Relaxed structures: Pnma Sr2Si(100) on I41/amd TaBO4(110)

1 cell of Sr2Si(100) on 2 of TaBO4(110), with [010] along [1-1-1]; the film is strained by +3.1% and −4.6% in the plane and +0.8% along its normal. The learned potential PET-MAD placed the film on the substrate, for up to three pairs of terminations. DFT then relaxed up to 6 Å on each side of the interface, with the rest of the substrate held and the rest of the film rigid, and the same atoms of each slab alone.

The interface (16 B, 64 O, 12 Si, 24 Sr and 16 Ta atoms), relaxed in r2SCAN+rVV10:
132
Lattice="5.1734 0 0 0.6449 9.3033 0 0 0 56" pbc="T T F"
O 3.895 1.042 6.617
O 4.205 3.603 6.605
O 1.631 5.694 6.617
O 1.941 8.255 6.605
B 4.042 2.325 7.344
B 1.778 6.976 7.344
Ta 2.587 0 7.599
Ta 0.322 4.652 7.599
O 2.8 2.049 8.23
O 5.273 2.61 8.244
O 0.536 6.701 8.23
O 3.008 7.262 8.244
O 1.189 0.375 8.941
O 1.716 4.28 8.948
O 4.098 5.027 8.941
O 4.625 8.931 8.948
B 5.173 0.002 9.732
Ta 1.455 2.327 9.696
B 2.908 4.653 9.732
Ta 4.364 6.979 9.696
O 5.026 1.224 10.504
O 3.062 3.428 10.498
O 2.762 5.875 10.504
O 0.797 8.079 10.498
O 2.436 1.226 11.11
O 0.475 3.426 11.112
O 5.346 5.877 11.11
O 3.384 8.077 11.112
B 2.587 0 11.898
Ta 4.041 2.326 11.898
B 0.322 4.652 11.898
Ta 1.777 6.977 11.898
O 3.762 0.398 12.683
O 4.321 4.253 12.683
O 1.498 5.05 12.683
O 2.056 8.905 12.683
O 0.279 1.927 13.305
O 2.63 2.724 13.305
O 3.188 6.579 13.305
O 5.539 7.376 13.305
Ta 0 0 14.091
B 1.455 2.326 14.091
Ta 2.909 4.652 14.091
B 4.364 6.977 14.091
O 1.611 1.095 14.876
O 1.298 3.557 14.876
O 4.52 5.746 14.876
O 4.207 8.209 14.876
O 4.198 1.095 15.499
O 3.885 3.557 15.499
O 1.933 5.746 15.499
O 1.621 8.209 15.499
Ta 2.587 0 16.284
B 4.041 2.326 16.284
Ta 0.322 4.652 16.284
B 1.777 6.977 16.284
O 2.866 1.927 17.069
O 5.217 2.724 17.069
O 0.602 6.579 17.069
O 2.952 7.376 17.069
O 1.175 0.398 17.692
O 1.734 4.253 17.692
O 4.085 5.05 17.692
O 4.643 8.905 17.692
B 0 0 18.477
Ta 1.455 2.326 18.477
B 2.909 4.652 18.477
Ta 4.364 6.977 18.477
O 5.027 1.226 19.264
O 3.057 3.425 19.272
O 2.75 5.885 19.261
O 0.793 8.077 19.271
O 2.441 1.224 19.899
O 0.468 3.423 19.887
O 5.324 5.884 19.9
O 3.379 8.075 19.886
B 5.483 4.647 20.649
Ta 4.05 2.309 20.683
Ta 1.767 6.982 20.676
B 3.248 9.299 20.663
O 1.507 5.036 21.424
O 3.792 0.369 21.457
O 4.318 4.251 21.467
O 2.059 8.914 21.464
O 3.136 6.647 22.119
O 0.236 1.986 22.161
O 2.691 2.636 22.157
O 5.587 7.285 22.203
Ta 2.876 4.632 22.77
Ta 0.678 9.285 22.832
B 1.447 2.348 23.003
B 4.313 6.998 22.999
O 1.512 3.647 23.719
O 1.421 1.099 23.79
O 4.192 5.721 23.806
O 4.339 8.254 23.768
Sr 2.946 0.493 25.607
Sr 4.129 6.067 26.201
Si 1.387 8.075 27.166
Si 3.311 3.342 27.529
Sr 0.707 1.839 28.083
Sr 1.319 5.512 29.136
Sr 3.891 8.733 29.441
Sr 3.597 3.196 30.657
Si 0.973 1.545 31.356
Si 3.88 6.192 31.458
Sr 1.341 7.834 32.195
Sr 1.022 4.104 33.289
Sr 3.453 0.795 33.6
Sr 3.771 6.365 34.691
Si 1.233 8.002 35.432
Si 3.498 3.354 35.534
Sr 0.863 1.713 36.274
Sr 1.184 5.441 37.366
Sr 3.926 8.751 37.675
Sr 3.608 3.181 38.768
Si 0.973 1.545 39.511
Si 3.88 6.192 39.613
Sr 1.341 7.834 40.35
Sr 1.022 4.104 41.444
Sr 3.453 0.795 41.755
Sr 3.771 6.365 42.846
Si 1.233 8.002 43.587
Si 3.498 3.354 43.689
Sr 0.873 1.705 44.375
Sr 1.222 5.462 45.564
Sr 3.891 8.702 45.907
Sr 3.681 3.059 46.904
Si 1.099 1.593 47.536
Si 3.788 6.119 48.019
Sr 1.295 8.186 48.776
Sr 1.109 4.301 49.269

The strained slab of Pnma Sr2Si(100) alone (12 Si and 24 Sr atoms), relaxed in r2SCAN+rVV10:
36
Lattice="5.1734 0 0 0.6449 9.3033 0 0 0 38.4" pbc="T T F"
Sr 3.317 0.61 7.455
Sr 3.771 6.031 7.904
Si 1.266 8.095 8.69
Si 3.329 3.313 9.193
Sr 0.743 1.841 9.808
Sr 1.18 5.507 10.764
Sr 3.842 8.747 11.177
Sr 3.542 3.208 12.325
Si 0.918 1.545 13.031
Si 3.825 6.192 13.133
Sr 1.286 7.834 13.87
Sr 0.967 4.105 14.964
Sr 3.398 0.795 15.275
Sr 3.716 6.365 16.366
Si 1.179 8.002 17.107
Si 3.443 3.354 17.209
Sr 0.808 1.713 17.95
Sr 1.129 5.441 19.041
Sr 3.872 8.751 19.35
Sr 3.553 3.181 20.443
Si 0.918 1.545 21.186
Si 3.825 6.192 21.288
Sr 1.286 7.834 22.025
Sr 0.967 4.105 23.119
Sr 3.398 0.795 23.431
Sr 3.716 6.365 24.521
Si 1.179 8.002 25.262
Si 3.443 3.354 25.364
Sr 0.818 1.706 26.05
Sr 1.168 5.462 27.239
Sr 3.836 8.703 27.582
Sr 3.626 3.059 28.579
Si 1.044 1.593 29.211
Si 3.733 6.119 29.694
Sr 1.241 8.186 30.451
Sr 1.054 4.301 30.945
